Relaxed point defects in AgInS2 (I-42d)

Each is one defect in a periodic cell, named by the atoms that it adds and removes. Nearby atoms may have rearranged, and its site needn't be the most stable one. Unless it was free, the lattice is the bulk crystal's, which may come from another functional.

Fe in place of one In atom (Ag12FeIn11S24, charge -1, atomic moments summing to 3.7 μB), loosely relaxed in r2SCAN:
48
Lattice="2.9487 -8.8462 -5.6642 2.9487 8.8462 -5.6642 8.8462 -2.9487 5.6642" pbc="T T T"
Ag 5.914 -0.006 -11.297
Ag 5.957 -2.905 -8.422
In 8.797 -0.025 -8.445
Ag 5.828 2.914 -8.393
S 4.414 -4.488 -7.07
S 7.298 -1.3 -6.994
S 4.513 1.282 -6.986
In 5.896 -5.904 -5.662
Ag 8.804 -2.902 -5.71
Fe 5.9 -0.009 -5.666
In 11.799 -0.005 -5.661
Ag 3.02 2.911 -5.719
In 5.895 5.894 -5.666
Ag 2.978 -2.884 -5.597
Ag 8.787 2.879 -5.617
S 7.302 -4.423 -4.253
S 4.606 -1.396 -4.341
S 7.183 1.383 -4.337
S 4.487 -7.351 -4.223
S 13.201 -4.439 -4.239
S 10.409 -1.49 -4.244
S 4.477 4.44 -4.24
In 5.864 -2.906 -2.881
Ag 3.01 -0.054 -2.907
Ag 8.797 0.04 -2.909
In 5.916 2.899 -2.889
Ag 8.843 -5.892 -2.839
In 11.845 -2.918 -2.784
In 11.797 2.94 -2.836
Ag 8.836 5.883 -2.825
S 10.33 -10.256 -1.422
S 7.383 -7.445 -1.414
S 10.319 -4.356 -1.42
S 4.436 -4.338 -1.416
S 1.483 -1.534 -1.437
S 7.373 -1.543 -1.427
S 4.405 1.544 -1.431
S 10.317 1.527 -1.428
S 7.346 4.335 -1.419
In 8.833 -2.954 -0.015
Ag 5.883 -0.005 -0.009
In 8.851 2.954 -0.008
S 10.273 -7.38 1.423
S 7.429 -4.445 1.402
S 4.333 -1.466 1.429
S 10.251 -1.48 1.4
S 7.448 1.466 1.408
In 8.864 -0.003 2.827

Fe in place of one In atom (Ag12FeIn11S24, charge +1, atomic moments summing to 3.7 μB), loosely relaxed in r2SCAN:
48
Lattice="2.9487 -8.8462 -5.6642 2.9487 8.8462 -5.6642 8.8462 -2.9487 5.6642" pbc="T T T"
Ag 5.952 -2.925 -8.408
In 8.802 0.007 -8.414
Ag 5.844 2.912 -8.401
S 4.43 -4.493 -7.054
S 4.513 1.291 -6.965
S 7.268 -1.299 -6.922
In 5.896 -5.934 -5.653
Ag 8.828 -2.931 -5.7
Fe 5.887 0.005 -5.668
Ag 2.987 2.936 -5.731
Ag 8.787 2.905 -5.651
Ag 2.974 -2.918 -5.614
S 4.625 -1.388 -4.388
S 7.165 1.405 -4.38
S 7.315 -4.438 -4.253
S 4.465 -7.373 -4.202
S 13.234 -4.442 -4.236
S 10.418 -1.488 -4.228
S 4.463 4.451 -4.249
Ag 3 -0.055 -2.951
In 5.913 -2.923 -2.872
Ag 8.784 0.049 -2.945
In 5.87 2.924 -2.863
Ag 8.841 -5.913 -2.827
In 11.829 -2.969 -2.799
Ag 8.847 5.882 -2.824
S 1.506 -1.514 -1.476
S 10.306 1.535 -1.46
S 10.348 -10.272 -1.422
S 7.384 -7.442 -1.373
S 10.321 -4.363 -1.403
S 4.429 -4.316 -1.426
S 7.362 -1.5 -1.436
S 4.407 1.501 -1.434
S 7.351 4.334 -1.43
In 8.885 -8.868 0.01
In 2.938 -2.919 0
In 8.83 -2.929 -0.025
Ag 0.037 -0.031 0.003
Ag 5.864 -0.032 0.038
In 8.852 2.945 0.002
S 10.293 -7.384 1.442
S 7.414 -4.426 1.383
S 10.268 -1.464 1.383
S 7.439 1.466 1.417
S 4.31 -1.464 1.478
In 8.841 -5.886 2.808
In 8.865 0.003 2.831

Fe in place of one In atom (Ag12FeIn11S24, charge +3, atomic moments summing to 3.7 μB), loosely relaxed in r2SCAN:
48
Lattice="2.9487 -8.8462 -5.6642 2.9487 8.8462 -5.6642 8.8462 -2.9487 5.6642" pbc="T T T"
Ag 5.935 -2.916 -8.457
In 8.788 0.033 -8.4
Ag 5.829 2.901 -8.415
S 4.441 -4.458 -7.052
S 7.244 -1.311 -6.913
S 4.552 1.277 -6.942
In 5.899 -5.922 -5.651
Ag 8.818 -2.945 -5.707
Fe 5.895 -0.005 -5.655
Ag 2.969 -2.906 -5.617
In 11.831 -0.021 -5.647
Ag 8.782 2.906 -5.648
S 4.622 -1.37 -4.394
S 7.17 1.398 -4.389
S 13.246 -4.428 -4.262
S 4.451 4.436 -4.252
S 4.449 -7.368 -4.218
S 7.334 -4.424 -4.249
S 10.408 -1.497 -4.228
Ag 2.987 -0.055 -2.961
Ag 8.771 0.036 -2.96
In 5.858 2.914 -2.854
Ag 8.843 -5.912 -2.84
In 11.831 -2.981 -2.795
In 5.917 -2.917 -2.845
S 1.521 -1.508 -1.462
S 10.302 1.505 -1.468
S 7.357 4.352 -1.454
S 10.344 -10.275 -1.442
S 7.39 -7.415 -1.369
S 10.316 -4.374 -1.396
S 4.429 -4.333 -1.419
S 7.37 -1.484 -1.421
S 4.404 1.482 -1.422
Ag 11.832 -0.029 -0.079
In 2.948 -2.929 0.018
In 8.831 -2.929 0
Ag 0.027 -0.015 -0.036
Ag 5.84 -0.042 0.038
In 8.858 2.936 -0.008
S 10.313 -7.387 1.443
S 7.412 -4.439 1.406
S 10.287 -1.458 1.39
S 7.426 1.469 1.408
S 4.319 -1.457 1.513
In 8.857 -5.902 2.831
Ag 5.897 -2.959 2.822
In 8.882 0.027 2.833

Fe in place of one In atom (Ag12FeIn11S24, charge -3, atomic moments summing to 3.7 μB), loosely relaxed in r2SCAN:
48
Lattice="2.9487 -8.8462 -5.6642 2.9487 8.8462 -5.6642 8.8462 -2.9487 5.6642" pbc="T T T"
Ag 5.913 0 -11.306
Ag 5.972 -2.884 -8.42
In 8.773 -0.038 -8.441
Ag 5.809 2.901 -8.425
S 4.418 -4.473 -7.083
S 4.527 1.291 -6.961
S 7.282 -1.296 -6.948
In 5.893 -5.902 -5.666
Ag 8.818 -2.91 -5.717
Ag 3.015 2.914 -5.71
In 5.901 5.882 -5.668
Ag 3.001 -2.887 -5.612
Fe 5.909 0.013 -5.641
Ag 8.789 2.876 -5.636
S 4.6 -1.368 -4.356
S 7.308 -4.418 -4.258
S 7.207 1.385 -4.326
S 4.474 -7.343 -4.222
S 13.218 -4.436 -4.233
S 10.403 -1.482 -4.231
S 4.474 4.445 -4.224
In 5.851 -2.899 -2.896
Ag 2.985 -0.075 -2.905
Ag 8.815 0.045 -2.898
In 5.917 2.896 -2.881
Ag 8.837 -5.882 -2.836
In 11.854 -2.913 -2.774
In 11.792 2.93 -2.839
Ag 8.837 5.886 -2.844
S 10.334 -10.271 -1.424
S 7.372 -7.442 -1.427
S 4.437 -4.354 -1.431
S 10.333 -4.371 -1.418
S 1.478 -1.535 -1.427
S 7.366 -1.534 -1.439
S 4.405 1.53 -1.431
S 10.322 1.512 -1.406
S 7.352 4.344 -1.418
In 8.849 -8.851 -0.004
In 8.826 -2.966 -0.02
Ag 5.88 -0.01 -0.024
In 8.849 2.95 0.009
S 10.294 -7.374 1.407
S 7.406 -4.451 1.403
S 4.337 -1.468 1.432
S 10.261 -1.49 1.396
S 7.422 1.469 1.416
In 8.861 -0.006 2.82

Fe in place of one In atom (Ag12FeIn11S24, charge -2, atomic moments summing to 3 μB), loosely relaxed in r2SCAN:
48
Lattice="2.9487 -8.8462 -5.6642 2.9487 8.8462 -5.6642 8.8462 -2.9487 5.6642" pbc="T T T"
Ag 5.914 -0.003 -11.305
Ag 5.961 -2.891 -8.415
In 8.777 -0.036 -8.444
Ag 5.817 2.912 -8.403
S 4.417 -4.483 -7.075
S 7.282 -1.295 -6.966
S 4.52 1.289 -6.97
In 5.896 -5.907 -5.662
Ag 8.806 -2.908 -5.713
Fe 5.903 0.004 -5.653
Ag 3.018 2.919 -5.713
In 5.899 5.886 -5.667
Ag 2.988 -2.892 -5.605
Ag 8.789 2.871 -5.617
S 4.609 -1.386 -4.359
S 7.304 -4.424 -4.254
S 7.188 1.38 -4.332
S 4.476 -7.345 -4.222
S 13.212 -4.435 -4.237
S 10.401 -1.483 -4.244
S 4.478 4.446 -4.228
In 5.856 -2.904 -2.889
Ag 3.012 -0.072 -2.912
Ag 8.805 0.049 -2.905
In 5.919 2.898 -2.882
Ag 8.847 -5.891 -2.835
In 11.85 -2.908 -2.782
In 11.796 2.938 -2.835
Ag 8.832 5.887 -2.835
S 10.329 -10.259 -1.424
S 7.373 -7.442 -1.428
S 10.329 -4.363 -1.42
S 4.438 -4.348 -1.419
S 1.485 -1.533 -1.433
S 7.376 -1.543 -1.437
S 4.404 1.536 -1.431
S 10.319 1.523 -1.417
S 7.35 4.34 -1.415
In 8.844 -8.846 -0.004
In 8.833 -2.964 -0.017
Ag 5.885 -0.014 -0.024
In 8.852 2.955 0.004
S 10.28 -7.375 1.415
S 7.417 -4.449 1.406
S 4.335 -1.465 1.426
S 10.259 -1.488 1.401
S 7.437 1.464 1.408
In 8.865 -0.006 2.823

Fe in place of one In atom (Ag12FeIn11S24, atomic moments summing to 4.5 μB), relaxed in r2SCAN:
48
Lattice="2.9487 -8.8462 -5.6642 2.9487 8.8462 -5.6642 8.8462 -2.9487 5.6642" pbc="T T T"
Ag 5.954 -2.907 -8.413
In 8.809 0.004 -8.441
Ag 5.844 2.912 -8.395
S 4.429 -4.494 -7.064
S 7.291 -1.291 -6.953
S 4.505 1.281 -6.969
In 5.898 -5.925 -5.661
Ag 8.826 -2.922 -5.693
Fe 5.893 -0.003 -5.668
Ag 2.996 2.939 -5.716
Ag 2.967 -2.909 -5.616
Ag 8.797 2.904 -5.641
Ag 2.976 8.826 -5.649
S 4.621 -1.399 -4.374
S 7.166 1.4 -4.372
S 7.309 -4.435 -4.257
S 4.476 -7.365 -4.217
S 13.214 -4.444 -4.239
S 10.415 -1.485 -4.23
S 4.474 4.449 -4.246
In 5.901 -2.924 -2.875
Ag 3.005 -0.047 -2.939
Ag 8.785 0.052 -2.921
In 5.877 2.915 -2.869
Ag 8.845 -5.906 -2.828
In 11.829 -2.959 -2.799
Ag 8.844 5.887 -2.814
S 1.496 -1.524 -1.459
S 10.34 -10.263 -1.418
S 7.384 -7.448 -1.392
S 10.316 -4.356 -1.409
S 4.432 -4.32 -1.427
S 7.363 -1.519 -1.435
S 4.409 1.515 -1.433
S 10.308 1.533 -1.449
S 7.348 4.324 -1.431
In 8.872 -8.859 0.008
In 2.944 -2.93 -0.006
In 8.822 -2.941 -0.018
Ag 5.874 -0.017 0.028
In 8.848 2.942 -0.002
S 10.282 -7.385 1.438
S 7.421 -4.435 1.397
S 10.252 -1.473 1.386
S 7.445 1.464 1.416
S 4.32 -1.469 1.46
In 8.847 -5.894 2.818
In 8.866 -0.004 2.831

Fe in place of one In atom (Ag12FeIn11S24, charge +2, atomic moments summing to 2.9 μB), loosely relaxed in r2SCAN:
48
Lattice="2.9487 -8.8462 -5.6642 2.9487 8.8462 -5.6642 8.8462 -2.9487 5.6642" pbc="T T T"
Ag 5.951 -2.921 -8.429
In 8.805 0.021 -8.406
Ag 5.827 2.902 -8.418
S 4.436 -4.477 -7.053
S 7.244 -1.296 -6.909
S 4.544 1.282 -6.948
Ag 8.809 -2.932 -5.7
Fe 5.886 -0.001 -5.653
Ag 2.99 2.935 -5.744
Ag 8.77 2.894 -5.659
In 5.891 -5.932 -5.649
Ag 2.971 -2.908 -5.62
S 4.626 -1.381 -4.387
S 7.156 1.4 -4.381
S 4.457 -7.373 -4.202
S 7.314 -4.426 -4.247
S 13.248 -4.44 -4.249
S 10.419 -1.494 -4.229
S 4.459 4.44 -4.249
Ag 2.993 -0.054 -2.963
Ag 8.78 0.043 -2.964
Ag 8.84 -5.906 -2.84
In 11.838 -2.981 -2.8
In 5.909 -2.922 -2.842
In 5.866 2.927 -2.839
Ag 8.854 5.875 -2.84
S 1.514 -1.507 -1.476
S 10.303 1.521 -1.47
S 10.349 -10.273 -1.434
S 7.393 -7.431 -1.367
S 10.321 -4.368 -1.406
S 4.417 -4.328 -1.417
S 7.371 -1.489 -1.432
S 4.4 1.492 -1.427
S 7.355 4.349 -1.427
In 8.898 -8.871 0.015
In 2.937 -2.916 0.013
In 8.832 -2.931 -0.011
Ag 0.036 -0.023 -0.017
Ag 5.856 -0.04 0.031
In 8.855 2.938 0.001
S 10.308 -7.381 1.445
S 7.412 -4.44 1.378
S 10.281 -1.457 1.377
S 7.433 1.465 1.412
S 4.313 -1.461 1.494
In 8.844 -5.887 2.816
In 8.871 0.011 2.832
